Relaxed structures from a DFT study of the bcc Mo(110) / AlAu2-terminated P21/m AuAl(101) junction

They can include metastable forms and reference structures, such as a clean host or a free molecule. Learned potentials proposed many of the starting structures, and made any amorphous part.

The stack (Al36Au36Mo65), relaxed in r2SCAN under constraints:
137
Lattice="9.6026 0 0 3.6434 9.6389 0 0 0 36" pbc="T T F"
Mo 4.801 0 6.5
Mo 2.127 0.741 6.5
Mo 9.055 1.483 6.5
Mo 6.381 2.224 6.5
Mo 3.706 2.966 6.5
Mo 10.635 3.707 6.5
Mo 7.96 4.449 6.5
Mo 5.286 5.19 6.5
Mo 2.611 5.932 6.5
Mo 9.54 6.673 6.5
Mo 6.865 7.415 6.5
Mo 4.191 8.156 6.5
Mo 11.119 8.897 6.5
Mo 0 0 8.713
Mo 6.928 0.741 8.713
Mo 4.254 1.483 8.713
Mo 1.579 2.224 8.713
Mo 8.508 2.966 8.713
Mo 5.833 3.707 8.713
Mo 3.159 4.449 8.713
Mo 10.087 5.19 8.713
Mo 7.413 5.932 8.713
Mo 4.738 6.673 8.713
Mo 11.667 7.415 8.713
Mo 8.992 8.156 8.713
Mo 6.318 8.897 8.713
Mo 2.13 0.74 10.922
Mo 9.057 1.483 10.924
Mo 6.38 2.223 10.926
Mo 3.711 2.976 10.93
Mo 10.636 3.711 10.928
Mo 7.956 4.449 10.93
Mo 5.291 5.194 10.938
Mo 2.614 5.933 10.932
Mo 9.546 6.676 10.938
Mo 6.864 7.411 10.935
Mo 4.182 8.147 10.933
Mo 11.116 8.897 10.931
Mo 8.438 9.637 10.926
Mo 6.925 0.733 13.136
Mo 4.251 1.492 13.127
Mo 1.586 2.243 13.112
Mo 8.505 2.956 13.115
Mo 10.083 5.202 13.139
Mo 8.986 8.152 13.145
Mo 6.291 8.888 13.127
Mo 3.653 9.62 13.119
Mo 5.838 3.694 13.169
Mo 3.166 4.457 13.155
Mo 7.423 5.935 13.152
Mo 4.735 6.668 13.168
Mo 11.66 7.427 13.184
Mo 4.737 0.005 15.216
Mo 9.061 1.457 15.22
Mo 2.113 0.77 15.257
Mo 10.632 3.7 15.278
Mo 7.987 4.409 15.275
Mo 5.311 5.199 15.338
Mo 2.54 5.956 15.321
Mo 6.862 7.418 15.304
Mo 11.138 8.926 15.333
Mo 6.374 2.166 15.38
Mo 3.712 2.992 15.361
Mo 9.543 6.687 15.423
Mo 4.166 8.151 15.447
Al 4.309 1.431 17.547
Al 5.873 3.702 17.486
Al 9.643 0.208 17.586
Au 1.836 2.347 17.639
Au 8.552 2.723 17.572
Al 10.219 4.979 17.617
Au 7.617 5.816 17.594
Al 5.121 6.691 17.612
Al 11.67 7.498 17.641
Au 9.336 8.757 17.592
Au 6.216 9.045 17.611
Au 3.421 4.784 17.671
Al 7.028 0.979 18.657
Al 9.062 7.01 19.392
Al 7.693 4.081 19.552
Au 11.359 5.998 19.826
Au 5.387 2.664 19.878
Al 5.227 8.686 19.948
Au 12.311 9.148 19.941
Al 2.807 2 19.986
Au 7.806 9.372 20.038
Au 10 3.111 20.148
Al 4.269 5.021 20.057
Au 6.417 6.385 20.144
Au 6.323 0.646 21.739
Au 3.857 7.122 21.725
Au 1.341 0.794 21.83
Au 2.635 3.974 21.816
Au 8.582 7.247 21.933
Al 8.576 1.718 21.982
Au 7.237 3.989 22.01
Al 9.762 4.939 22.001
Al 11.046 7.987 22.028
Al 4.929 2.949 22.581
Al 7.402 9.559 22.617
Al 6.138 6.326 22.713
Al 2.325 2.247 23.7
Al 3.54 5.46 23.7
Al 4.754 8.673 23.7
Al 7.08 0.422 24.296
Al 8.295 3.635 24.296
Al 9.509 6.848 24.296
Au 9.494 1.341 24.52
Au 10.708 4.554 24.52
Au 11.923 7.767 24.52
Au 4.629 1.364 24.596
Au 5.843 4.577 24.596
Au 7.058 7.79 24.596
Au 6.858 2.353 26.231
Au 8.072 5.566 26.231
Au 9.287 8.778 26.231
Au 1.993 2.376 26.307
Au 3.207 5.589 26.307
Au 4.422 8.802 26.307
Al 3.192 0.081 26.53
Al 4.406 3.294 26.53
Al 5.621 6.507 26.53
Al 9.162 1.47 27.126
Al 10.376 4.683 27.126
Al 11.59 7.896 27.126
Al 6.543 0.636 28.147
Al 7.757 3.849 28.147
Al 8.972 7.062 28.147
Al 2.91 2.025 28.743
Al 4.125 5.238 28.743
Al 5.339 8.451 28.743
Au 5.324 2.943 28.966
Au 10.061 2.966 29.042
Au 6.538 6.156 28.966
Au 11.276 6.179 29.042
Au 7.753 9.369 28.966
Au 12.49 9.392 29.042

The stack (Al36Au36Mo65), relaxed in r2SCAN under constraints:
137
Lattice="9.6026 0 0 3.6434 9.6389 0 0 0 36" pbc="T T F"
Mo 4.801 0 6.5
Mo 2.127 0.741 6.5
Mo 9.055 1.483 6.5
Mo 6.381 2.224 6.5
Mo 3.706 2.966 6.5
Mo 10.635 3.707 6.5
Mo 7.96 4.449 6.5
Mo 5.286 5.19 6.5
Mo 2.611 5.932 6.5
Mo 9.54 6.673 6.5
Mo 6.865 7.415 6.5
Mo 4.191 8.156 6.5
Mo 11.119 8.897 6.5
Mo 0 0 8.713
Mo 6.928 0.741 8.713
Mo 4.254 1.483 8.713
Mo 1.579 2.224 8.713
Mo 8.508 2.966 8.713
Mo 5.833 3.707 8.713
Mo 3.159 4.449 8.713
Mo 10.087 5.19 8.713
Mo 7.413 5.932 8.713
Mo 4.738 6.673 8.713
Mo 11.667 7.415 8.713
Mo 8.992 8.156 8.713
Mo 6.318 8.897 8.713
Mo 4.804 0.004 10.928
Mo 2.131 0.748 10.929
Mo 9.058 1.486 10.934
Mo 6.382 2.222 10.932
Mo 3.705 2.968 10.933
Mo 10.635 3.71 10.935
Mo 7.965 4.445 10.931
Mo 5.288 5.188 10.929
Mo 2.611 5.929 10.931
Mo 9.543 6.677 10.931
Mo 6.866 7.415 10.925
Mo 4.184 8.156 10.924
Mo 11.123 8.899 10.933
Mo 0.011 0.002 13.131
Mo 4.256 1.489 13.14
Mo 8.509 2.961 13.145
Mo 5.834 3.693 13.142
Mo 7.418 5.934 13.124
Mo 4.73 6.66 13.123
Mo 8.995 8.157 13.142
Mo 6.303 8.902 13.112
Mo 6.938 0.739 13.152
Mo 1.58 2.232 13.153
Mo 3.16 4.448 13.157
Mo 10.098 5.2 13.159
Mo 11.663 7.418 13.16
Mo 4.755 0.018 15.239
Mo 9.06 1.461 15.3
Mo 3.719 2.981 15.349
Mo 10.634 3.718 15.33
Mo 7.946 4.479 15.268
Mo 5.282 5.212 15.284
Mo 6.857 7.4 15.253
Mo 4.192 8.104 15.275
Mo 11.147 8.913 15.338
Mo 2.143 0.742 15.364
Mo 6.393 2.203 15.405
Mo 2.594 5.931 15.397
Mo 9.552 6.701 15.375
Al 1.506 2.202 17.537
Au 8.604 3.046 17.547
Al 5.875 3.823 17.479
Al 6.464 8.804 17.492
Al 4.395 1.48 17.558
Al 10.139 5.186 17.595
Au 7.604 6.056 17.622
Au 9.271 8.624 17.606
Au 3.866 9.524 17.619
Al 7.337 0.815 17.741
Au 4.772 6.656 17.691
Al 11.723 7.522 17.651
Au 3.056 4.296 17.751
Al 8.986 7.089 19.545
Al 7.681 4.297 19.561
Au 5.435 2.856 19.833
Au 11.3 6.122 19.829
Au 7.575 9.543 19.836
Al 4.204 5.194 19.939
Al 4.986 8.866 19.868
Al 2.858 2.263 19.977
Au 8.435 0.065 20.098
Au 9.987 3.182 20.064
Au 6.322 6.594 20.214
Au 3.737 7.319 21.672
Au 6.098 0.831 21.752
Au 1.254 0.99 21.804
Au 2.547 4.17 21.804
Al 9.649 5.128 21.945
Al 8.423 1.937 21.965
Au 7.132 4.207 21.998
Au 8.463 7.522 21.962
Al 10.953 8.199 21.963
Al 4.817 3.142 22.531
Al 3.626 0.145 22.561
Al 6.007 6.535 22.723
Al 2.21 2.453 23.676
Al 3.425 5.666 23.676
Al 4.639 8.879 23.676
Al 6.965 0.628 24.272
Al 8.18 3.841 24.272
Al 9.394 7.054 24.272
Au 9.379 1.547 24.496
Au 10.593 4.76 24.496
Au 11.808 7.973 24.496
Au 4.514 1.57 24.572
Au 5.728 4.783 24.572
Au 6.943 7.996 24.572
Au 6.743 2.558 26.206
Au 7.957 5.771 26.206
Au 9.172 8.984 26.206
Au 1.878 2.582 26.282
Au 3.092 5.795 26.282
Au 4.307 9.008 26.282
Al 3.077 0.287 26.506
Al 4.291 3.5 26.506
Al 5.506 6.713 26.506
Al 9.046 1.676 27.102
Al 10.261 4.889 27.102
Al 11.475 8.102 27.102
Al 6.428 0.842 28.122
Al 7.642 4.055 28.122
Al 8.857 7.268 28.122
Al 2.795 2.231 28.718
Al 4.01 5.443 28.718
Al 5.224 8.656 28.718
Au 5.209 3.149 28.942
Au 6.423 6.362 28.942
Au 7.638 9.575 28.942
Au 9.946 3.172 29.018
Au 11.161 6.385 29.018
Au 12.375 9.598 29.018

The stack (Al36Au36Mo65), relaxed in r2SCAN under constraints:
137
Lattice="9.6026 0 0 3.6434 9.6389 0 0 0 36" pbc="T T F"
Mo 4.801 0 6.5
Mo 2.127 0.741 6.5
Mo 9.055 1.483 6.5
Mo 6.381 2.224 6.5
Mo 3.706 2.966 6.5
Mo 10.635 3.707 6.5
Mo 7.96 4.449 6.5
Mo 5.286 5.19 6.5
Mo 2.611 5.932 6.5
Mo 9.54 6.673 6.5
Mo 6.865 7.415 6.5
Mo 4.191 8.156 6.5
Mo 11.119 8.897 6.5
Mo 0 0 8.713
Mo 6.928 0.741 8.713
Mo 4.254 1.483 8.713
Mo 1.579 2.224 8.713
Mo 8.508 2.966 8.713
Mo 5.833 3.707 8.713
Mo 3.159 4.449 8.713
Mo 10.087 5.19 8.713
Mo 7.413 5.932 8.713
Mo 4.738 6.673 8.713
Mo 11.667 7.415 8.713
Mo 8.992 8.156 8.713
Mo 6.318 8.897 8.713
Mo 2.135 0.742 10.925
Mo 9.055 1.483 10.926
Mo 6.378 2.22 10.931
Mo 3.708 2.969 10.931
Mo 10.633 3.708 10.929
Mo 7.956 4.452 10.932
Mo 5.286 5.189 10.934
Mo 2.612 5.929 10.934
Mo 9.539 6.676 10.932
Mo 6.863 7.412 10.934
Mo 4.188 8.149 10.929
Mo 11.117 8.893 10.929
Mo 8.442 9.637 10.933
Mo 6.926 0.74 13.142
Mo 1.589 2.237 13.123
Mo 8.504 2.963 13.124
Mo 10.088 5.204 13.141
Mo 7.413 5.937 13.146
Mo 11.665 7.409 13.142
Mo 6.309 8.895 13.131
Mo 3.659 9.633 13.112
Mo 4.258 1.48 13.159
Mo 5.823 3.698 13.158
Mo 3.159 4.449 13.157
Mo 4.739 6.666 13.153
Mo 8.984 8.158 13.152
Mo 11.168 8.88 15.24
Mo 2.127 0.793 15.276
Mo 9.065 1.498 15.253
Mo 10.64 3.685 15.285
Mo 7.976 4.419 15.267
Mo 5.289 5.18 15.328
Mo 2.6 5.916 15.349
Mo 6.863 7.436 15.3
Mo 8.419 9.624 15.338
Mo 6.371 2.197 15.373
Mo 3.727 2.966 15.397
Mo 9.53 6.694 15.404
Mo 4.177 8.154 15.363
Al 9.459 0.092 17.491
Al 10.043 5.077 17.479
Au 7.316 5.849 17.546
Al 4.813 6.696 17.537
Au 6.655 0.273 17.606
Al 4.201 1.374 17.65
Au 8.315 2.841 17.622
Al 5.78 3.711 17.592
Al 11.528 7.415 17.561
Au 6.098 9.014 17.618
Au 1.546 2.24 17.692
Au 3.262 4.603 17.748
Al 8.583 8.082 17.736
Al 6.933 1.81 19.546
Al 8.243 4.602 19.562
Au 4.618 2.778 19.825
Au 10.488 6.046 19.832
Au 11.994 8.998 19.836
Al 1.337 0.036 19.866
Al 2.112 3.708 19.937
Al 3.463 6.639 19.978
Au 5.935 5.716 20.064
Au 7.49 8.833 20.097
Au 9.599 2.305 20.213
Au 2.582 1.582 21.671
Au 3.772 4.729 21.802
Au 5.067 7.911 21.803
Au 9.827 8.07 21.754
Al 6.272 3.772 21.944
Al 4.968 0.702 21.962
Au 7.458 1.38 21.962
Au 8.792 4.693 21.998
Al 7.5 6.963 21.964
Al 11.105 5.758 22.53
Al 12.297 8.757 22.56
Al 9.914 2.365 22.722
Al 1.68 0.022 23.675
Al 2.895 3.235 23.675
Al 4.109 6.448 23.675
Al 6.528 1.846 24.271
Al 7.742 5.059 24.271
Al 8.956 8.272 24.271
Au 4.114 0.927 24.495
Au 5.328 4.14 24.495
Au 6.543 7.353 24.495
Au 8.979 0.904 24.571
Au 10.194 4.117 24.571
Au 11.408 7.33 24.571
Au 7.965 3.129 26.205
Au 9.179 6.342 26.205
Au 10.394 9.555 26.205
Au 3.227 3.106 26.281
Au 4.442 6.319 26.281
Au 5.656 9.532 26.281
Al 10.416 2.187 26.505
Al 11.631 5.4 26.505
Al 12.845 8.613 26.505
Al 4.447 0.798 27.101
Al 5.661 4.011 27.101
Al 6.875 7.224 27.101
Al 7.065 1.633 28.121
Al 8.28 4.846 28.121
Al 9.494 8.059 28.121
Al 1.095 0.244 28.717
Al 2.31 3.457 28.717
Al 3.524 6.67 28.717
Au 9.499 2.538 28.941
Au 10.713 5.751 28.941
Au 11.928 8.964 28.941
Au 4.761 2.515 29.017
Au 5.976 5.728 29.017
Au 7.19 8.941 29.017

The stack (Al37Au37Mo65), relaxed in r2SCAN under constraints:
139
Lattice="9.6026 0 0 3.6434 9.6389 0 0 0 36" pbc="T T F"
Mo 4.801 0 6.5
Mo 2.127 0.741 6.5
Mo 9.055 1.483 6.5
Mo 6.381 2.224 6.5
Mo 3.706 2.966 6.5
Mo 10.635 3.707 6.5
Mo 7.96 4.449 6.5
Mo 5.286 5.19 6.5
Mo 2.611 5.932 6.5
Mo 9.54 6.673 6.5
Mo 6.865 7.415 6.5
Mo 4.191 8.156 6.5
Mo 11.119 8.897 6.5
Mo 0 0 8.713
Mo 6.928 0.741 8.713
Mo 4.254 1.483 8.713
Mo 1.579 2.224 8.713
Mo 8.508 2.966 8.713
Mo 5.833 3.707 8.713
Mo 3.159 4.449 8.713
Mo 10.087 5.19 8.713
Mo 7.413 5.932 8.713
Mo 4.738 6.673 8.713
Mo 11.667 7.415 8.713
Mo 8.992 8.156 8.713
Mo 6.318 8.897 8.713
Mo 2.124 0.743 10.928
Mo 9.056 1.484 10.932
Mo 6.383 2.224 10.926
Mo 3.708 2.969 10.929
Mo 10.635 3.709 10.931
Mo 7.965 4.448 10.938
Mo 5.292 5.193 10.935
Mo 2.607 5.931 10.93
Mo 9.538 6.671 10.936
Mo 6.868 7.414 10.923
Mo 4.185 8.157 10.927
Mo 11.122 8.899 10.931
Mo 8.449 9.638 10.924
Mo 6.937 0.744 13.142
Mo 4.239 1.486 13.114
Mo 1.571 2.212 13.134
Mo 8.513 2.97 13.148
Mo 3.157 4.451 13.149
Mo 4.746 6.657 13.124
Mo 11.66 7.42 13.146
Mo 8.985 8.163 13.136
Mo 6.31 8.894 13.11
Mo 3.647 9.638 13.143
Mo 5.846 3.708 13.164
Mo 10.08 5.202 13.162
Mo 7.422 5.927 13.161
Mo 4.741 0.03 15.263
Mo 2.131 0.74 15.337
Mo 6.382 2.214 15.274
Mo 3.666 2.997 15.29
Mo 10.61 3.659 15.292
Mo 2.644 5.912 15.303
Mo 9.515 6.732 15.35
Mo 6.844 7.417 15.285
Mo 4.21 8.109 15.27
Mo 11.085 8.943 15.313
Mo 9.073 1.465 15.405
Mo 7.981 4.445 15.371
Mo 5.329 5.138 15.352
Al 11.54 7.444 17.384
Al 4.381 1.674 17.496
Al 4.841 6.708 17.547
Al 7.37 0.915 17.643
Au 10.332 5.169 17.576
Al 6.457 8.929 17.573
Au 1.828 2.237 17.725
Al 8.859 3.097 17.673
Au 3.641 4.547 17.684
Au 7.401 6.137 17.657
Au 3.802 9.281 17.725
Au 6.285 3.472 17.761
Au 9.139 8.884 17.76
Al 9.383 6.843 19.209
Al 1.917 4.231 19.645
Al 0.488 1.24 19.723
Al 3.069 7.897 19.787
Au 7.802 2.278 20.03
Al 7.956 9.43 20.04
Al 5.242 3.186 20.107
Al 6.741 6.105 20.116
Au 4.17 5.554 20.344
Au 5.605 8.481 20.338
Au 3.015 1.961 20.444
Au 10.391 8.729 20.554
Au 9.224 4.952 20.766
Au 5.619 1.218 22.02
Au 6.772 4.25 22.067
Au 8.124 7.465 22.07
Au 2.109 4.216 22.235
Au 0.951 0.901 22.269
Au 3.428 7.552 22.302
Al 8.065 0.233 22.407
Al 9.2 3.075 22.428
Al 10.601 6.6 22.379
Al 3.346 1.951 23.017
Al 4.518 5.156 22.957
Al 5.868 8.329 23.009
Al 5.987 2.764 24.04
Al 7.201 5.977 24.04
Al 8.416 9.19 24.04
Al 9.62 1.375 24.636
Al 10.834 4.588 24.636
Al 12.048 7.801 24.636
Au 2.468 0.433 24.936
Au 7.206 0.457 24.86
Au 3.683 3.646 24.936
Au 8.42 3.67 24.86
Au 4.897 6.859 24.936
Au 9.635 6.883 24.86
Au 6.319 2.635 26.647
Au 1.454 2.658 26.571
Au 7.534 5.848 26.647
Au 2.669 5.871 26.571
Au 3.883 9.084 26.571
Au 8.748 9.061 26.647
Al 3.906 1.716 26.87
Al 5.12 4.929 26.87
Al 6.335 8.142 26.87
Al 7.538 0.327 27.467
Al 8.753 3.54 27.467
Al 9.967 6.753 27.467
Al 0.555 1.162 28.487
Al 1.769 4.375 28.487
Al 2.983 7.588 28.487
Al 5.402 2.986 29.083
Al 6.616 6.199 29.083
Al 7.831 9.412 29.083
Au 2.988 2.068 29.306
Au 4.203 5.281 29.306
Au 5.417 8.493 29.306
Au 7.853 2.044 29.383
Au 9.068 5.257 29.383
Au 10.282 8.47 29.383

The stack (Al36Au36Mo65), relaxed in r2SCAN under constraints:
137
Lattice="9.6026 0 0 3.6434 9.6389 0 0 0 36" pbc="T T F"
Mo 4.801 0 6.5
Mo 2.127 0.741 6.5
Mo 9.055 1.483 6.5
Mo 6.381 2.224 6.5
Mo 3.706 2.966 6.5
Mo 10.635 3.707 6.5
Mo 7.96 4.449 6.5
Mo 5.286 5.19 6.5
Mo 2.611 5.932 6.5
Mo 9.54 6.673 6.5
Mo 6.865 7.415 6.5
Mo 4.191 8.156 6.5
Mo 11.119 8.897 6.5
Mo 0 0 8.713
Mo 6.928 0.741 8.713
Mo 4.254 1.483 8.713
Mo 1.579 2.224 8.713
Mo 8.508 2.966 8.713
Mo 5.833 3.707 8.713
Mo 3.159 4.449 8.713
Mo 10.087 5.19 8.713
Mo 7.413 5.932 8.713
Mo 4.738 6.673 8.713
Mo 11.667 7.415 8.713
Mo 8.992 8.156 8.713
Mo 6.318 8.897 8.713
Mo 4.809 0.004 10.929
Mo 2.131 0.746 10.931
Mo 9.057 1.487 10.934
Mo 6.382 2.229 10.925
Mo 3.702 2.96 10.938
Mo 10.636 3.709 10.932
Mo 7.97 4.453 10.932
Mo 5.294 5.186 10.932
Mo 2.616 5.93 10.927
Mo 9.54 6.67 10.93
Mo 6.871 7.419 10.93
Mo 4.191 8.16 10.918
Mo 11.115 8.893 10.922
Mo 6.927 0.737 13.129
Mo 8.525 2.963 13.138
Mo 5.842 3.712 13.142
Mo 3.15 4.443 13.146
Mo 4.763 6.664 13.107
Mo 11.649 7.414 13.128
Mo 6.339 8.895 13.128
Mo 13.244 9.638 13.123
Mo 4.242 1.5 13.154
Mo 1.561 2.217 13.179
Mo 10.102 5.2 13.163
Mo 7.442 5.941 13.157
Mo 8.975 8.163 13.153
Mo 4.233 8.14 15.212
Mo 4.81 0.052 15.316
Mo 2.091 0.74 15.333
Mo 6.449 2.2 15.284
Mo 10.62 3.736 15.331
Mo 7.984 4.504 15.305
Mo 5.261 5.184 15.298
Mo 2.679 5.938 15.296
Mo 6.876 7.39 15.346
Mo 11.103 8.87 15.253
Mo 9.007 1.465 15.362
Mo 3.691 2.941 15.351
Mo 9.539 6.681 15.44
Al 6.597 0.381 17.619
Al 7.963 3.009 17.609
Al 3.842 4.758 17.631
Au 11.038 5.536 17.646
Al 5.354 7.669 17.649
Au 12.575 8.811 17.598
Al 3.231 1.262 17.732
Au 0.805 2.066 17.655
Au 6.553 5.322 17.714
Au 7.95 8.547 17.728
Au 5.282 2.652 17.752
Al 8.8 6.28 18.367
Al 11.4 7.413 19.304
Al 10.225 3.911 19.424
Al 9.01 0.875 19.453
Al 5.481 5.807 20
Al 6.773 8.996 19.967
Au 6.738 1.797 20.131
Al 4.244 2.831 20.062
Au 1.965 1.656 20.245
Au 2.988 5.092 20.168
Au 4.343 8.142 20.152
Au 7.91 4.753 20.268
Au 9.193 8.152 20.339
Au 4.434 0.786 21.874
Au 6.873 7.146 21.922
Au 11.688 7.24 21.935
Au 9.366 0.67 22.014
Au 10.538 3.926 21.994
Au 5.684 3.952 21.957
Al 10.518 9.567 22.149
Al 8.117 2.945 22.189
Al 9.298 6.205 22.16
Al 2.145 1.636 22.828
Al 3.328 4.884 22.763
Al 4.546 8.025 22.787
Al 4.761 2.464 23.829
Al 5.975 5.677 23.829
Al 7.19 8.89 23.829
Al 8.394 1.076 24.426
Al 9.608 4.289 24.426
Al 10.822 7.502 24.426
Au 5.98 0.157 24.649
Au 7.194 3.37 24.649
Au 8.409 6.583 24.649
Au 1.242 0.134 24.725
Au 2.457 3.347 24.725
Au 3.671 6.56 24.725
Au 5.093 2.335 26.436
Au 9.831 2.358 26.36
Au 6.308 5.548 26.436
Au 11.045 5.571 26.36
Au 7.522 8.761 26.436
Au 12.26 8.784 26.36
Al 2.68 1.417 26.66
Al 3.894 4.63 26.66
Al 5.109 7.842 26.66
Al 6.313 0.028 27.256
Al 7.527 3.241 27.256
Al 8.741 6.454 27.256
Al 8.931 0.862 28.276
Al 10.146 4.075 28.276
Al 11.36 7.288 28.276
Al 4.176 2.686 28.872
Al 5.39 5.899 28.872
Al 6.605 9.112 28.872
Au 1.762 1.768 29.096
Au 2.977 4.981 29.096
Au 4.191 8.194 29.096
Au 6.627 1.745 29.172
Au 7.842 4.957 29.172
Au 9.056 8.17 29.172

The stack (Al35Au35Mo65), relaxed in r2SCAN under constraints:
135
Lattice="9.6026 0 0 3.6434 9.6389 0 0 0 36" pbc="T T F"
Mo 4.801 0 6.5
Mo 2.127 0.741 6.5
Mo 9.055 1.483 6.5
Mo 6.381 2.224 6.5
Mo 3.706 2.966 6.5
Mo 10.635 3.707 6.5
Mo 7.96 4.449 6.5
Mo 5.286 5.19 6.5
Mo 2.611 5.932 6.5
Mo 9.54 6.673 6.5
Mo 6.865 7.415 6.5
Mo 4.191 8.156 6.5
Mo 11.119 8.897 6.5
Mo 0 0 8.713
Mo 6.928 0.741 8.713
Mo 4.254 1.483 8.713
Mo 1.579 2.224 8.713
Mo 8.508 2.966 8.713
Mo 5.833 3.707 8.713
Mo 3.159 4.449 8.713
Mo 10.087 5.19 8.713
Mo 7.413 5.932 8.713
Mo 4.738 6.673 8.713
Mo 11.667 7.415 8.713
Mo 8.992 8.156 8.713
Mo 6.318 8.897 8.713
Mo 4.802 0.001 10.923
Mo 2.136 0.748 10.926
Mo 9.057 1.487 10.924
Mo 6.375 2.222 10.933
Mo 3.706 2.973 10.932
Mo 10.63 3.713 10.933
Mo 7.96 4.447 10.932
Mo 5.293 5.187 10.938
Mo 2.611 5.922 10.932
Mo 9.543 6.672 10.937
Mo 6.866 7.412 10.926
Mo 4.181 8.147 10.922
Mo 11.119 8.897 10.923
Mo 6.939 0.743 13.137
Mo 1.585 2.221 13.136
Mo 8.492 2.964 13.13
Mo 4.736 6.657 13.123
Mo 9.001 8.153 13.135
Mo 6.297 8.889 13.111
Mo 3.657 9.637 13.099
Mo 4.251 1.5 13.159
Mo 5.839 3.686 13.155
Mo 3.153 4.45 13.168
Mo 10.085 5.207 13.163
Mo 7.418 5.951 13.164
Mo 11.669 7.402 13.167
Mo 9.081 1.48 15.236
Mo 8.383 9.617 15.183
Mo 2.132 0.735 15.339
Mo 10.605 3.742 15.303
Mo 7.946 4.412 15.285
Mo 5.294 5.214 15.277
Mo 6.837 7.473 15.28
Mo 4.169 8.14 15.26
Mo 11.188 8.901 15.276
Mo 6.388 2.167 15.449
Mo 3.724 2.971 15.386
Mo 2.612 5.89 15.414
Mo 9.562 6.737 15.418
Au 0.226 0.007 17.528
Al 4.05 1.242 17.472
Al 1.542 2.346 17.479
Al 5.555 3.837 17.505
Au 7.598 5.98 17.498
Au 9.687 9.204 17.547
Au 8.477 2.821 17.571
Al 10.221 5.098 17.618
Au 4.754 6.691 17.581
Al 11.791 7.535 17.625
Al 6.826 1.46 18.978
Al 8.979 7.368 19.088
Al 7.743 4.36 19.46
Al 5.286 9.007 19.521
Al 4.071 5.626 19.74
Al 2.948 2.293 19.827
Au 4.184 0.037 19.852
Au 10.206 3.409 19.853
Au 11.199 6.345 19.892
Au 5.284 3.352 20.02
Au 6.438 6.755 20.057
Au 8.766 0.219 20.177
Au 3.926 7.54 21.627
Au 1.496 1.126 21.711
Au 6.321 1.122 21.665
Au 2.755 4.311 21.672
Au 8.737 7.558 21.724
Al 8.697 2.178 21.932
Au 7.333 4.44 21.913
Al 9.849 5.199 21.935
Al 11.117 8.422 21.934
Al 3.876 0.235 22.495
Al 5.003 3.382 22.612
Al 6.217 6.731 22.608
Al 2.386 2.62 23.606
Al 3.6 5.833 23.606
Al 4.815 9.046 23.606
Al 7.141 0.796 24.202
Al 8.356 4.009 24.202
Al 9.57 7.222 24.202
Au 9.555 1.715 24.426
Au 10.769 4.928 24.426
Au 11.984 8.141 24.426
Au 4.69 1.738 24.502
Au 5.904 4.951 24.502
Au 7.118 8.164 24.502
Au 6.918 2.726 26.136
Au 8.133 5.939 26.136
Au 9.347 9.152 26.136
Au 2.053 2.749 26.212
Au 3.268 5.962 26.212
Au 4.482 9.175 26.212
Al 3.252 0.455 26.436
Al 4.467 3.668 26.436
Al 5.681 6.881 26.436
Al 9.222 1.844 27.032
Al 10.437 5.057 27.032
Al 11.651 8.27 27.032
Al 6.603 1.009 28.052
Al 7.818 4.222 28.052
Al 9.032 7.435 28.052
Al 2.971 2.398 28.649
Al 4.185 5.611 28.649
Al 5.4 8.824 28.649
Au 4.17 0.104 28.872
Au 8.907 0.127 28.948
Au 5.384 3.317 28.872
Au 10.122 3.34 28.948
Au 6.599 6.53 28.872
Au 11.336 6.553 28.948

One of the parted halves (Mo65), relaxed in r2SCAN with the first 26 atoms held:
65
Lattice="9.6026 0 0 3.6434 9.6389 0 0 0 36" pbc="T T F"
Mo 4.801 0 6.5
Mo 2.127 0.741 6.5
Mo 9.055 1.483 6.5
Mo 6.381 2.224 6.5
Mo 3.706 2.966 6.5
Mo 10.635 3.707 6.5
Mo 7.96 4.449 6.5
Mo 5.286 5.19 6.5
Mo 2.611 5.932 6.5
Mo 9.54 6.673 6.5
Mo 6.865 7.415 6.5
Mo 4.191 8.156 6.5
Mo 11.119 8.897 6.5
Mo 0 0 8.713
Mo 6.928 0.741 8.713
Mo 4.254 1.483 8.713
Mo 1.579 2.224 8.713
Mo 8.508 2.966 8.713
Mo 5.833 3.707 8.713
Mo 3.159 4.449 8.713
Mo 10.087 5.19 8.713
Mo 7.413 5.932 8.713
Mo 4.738 6.673 8.713
Mo 11.667 7.415 8.713
Mo 8.992 8.156 8.713
Mo 6.318 8.897 8.713
Mo 4.801 0 10.929
Mo 2.127 0.742 10.929
Mo 9.055 1.483 10.929
Mo 6.381 2.224 10.929
Mo 3.706 2.966 10.929
Mo 10.634 3.707 10.929
Mo 7.96 4.449 10.929
Mo 5.286 5.19 10.929
Mo 2.612 5.932 10.929
Mo 9.54 6.673 10.929
Mo 6.865 7.415 10.929
Mo 4.191 8.156 10.929
Mo 11.119 8.898 10.929
Mo 0 0 13.157
Mo 6.928 0.742 13.157
Mo 4.254 1.483 13.158
Mo 1.579 2.224 13.158
Mo 8.508 2.966 13.158
Mo 5.833 3.707 13.158
Mo 3.159 4.449 13.158
Mo 10.087 5.19 13.158
Mo 7.413 5.932 13.158
Mo 4.738 6.673 13.158
Mo 11.667 7.415 13.158
Mo 8.992 8.156 13.158
Mo 6.318 8.897 13.158
Mo 4.801 0 15.257
Mo 2.126 0.742 15.257
Mo 9.055 1.483 15.257
Mo 6.381 2.224 15.257
Mo 3.707 2.965 15.257
Mo 10.635 3.708 15.257
Mo 7.96 4.449 15.257
Mo 5.285 5.19 15.257
Mo 2.611 5.932 15.257
Mo 9.54 6.673 15.257
Mo 6.866 7.415 15.257
Mo 4.192 8.156 15.257
Mo 11.12 8.897 15.258
